NaTlTeSe4 (Cm)

NaTlTeSe4 was derived from KTlTeSe4 (Cm; itself a constructed crystal) by replacing K by Na.

r2SCAN: meta-GGA DFT (our DFT code), gave the structure
HSE06: hybrid DFT (VASP), at the r2SCAN geometry
PBEsol: plane-wave DFT (our DFT code), relaxed for itself

Computing times, on virtual CPUs of a shared Intel Xeon server
Method | k-points | One run
r2SCAN (our DFT code) | 4×4×6 | 3.6 min on 1 CPU
PBEsol (our DFT code) | 4×4×6 | 1.7 min on 1 CPU
MGGAC (VASP) | 4×4×6 | not given
r2SCAN+SOC (our DFT code) | 4×4×6 | 3.7 min on 2 CPUs
HSE06 (VASP) | 2×2×3 | not given
One run is the wall time to compute the 7-atom cell from scratch, at fixed geometry with those k-points, plus any analysis of its bands, orbitals and charges, which differs between methods.

Spin-orbit coupling is left out of the properties listed below, though the crystal holds Te and Tl.

The crystal is monoclinic (Cm). Its primitive cell in JSON:
{"lattice_angstrom": [[-6.6515, 0.0122, -0.0691], [-1.4294, 6.4961, -0.0691], [1.7854, -1.438, -4.6562]], "species": ["Na", "Se", "Se", "Se", "Se", "Te", "Tl"], "fractional": [[0.9935, 0.9935, 0.0278], [0.8228, 0.335, 0.578], [0.335, 0.8228, 0.578], [0.0062, 0.5138, 0.0556], [0.5138, 0.0062, 0.0556], [0.6719, 0.6719, 0.3222], [0.3561, 0.3561, 0.6671]]}

Band gap (eV): r2SCAN gives 0.74, HSE06 gives 1.14, PBEsol gives 0.19
Formation energy (eV/atom): r2SCAN gives −0.396, PBEsol gives −0.319
Volume per atom (Å³): r2SCAN gives 28.92, PBEsol gives 27.13
Bulk modulus (GPa): PBEsol gives 27
Harmonic-mean electron mass (m_e): r2SCAN gives 0.249
Shear modulus (GPa): PBEsol gives 9

In r2SCAN the gap is indirect; the valence edge is mainly Se p; the conduction edge is mainly Se p.

At 0 K, r2SCAN finds a vibration that is very soft or unstable, though PBEsol finds no imaginary vibration at the zone centre.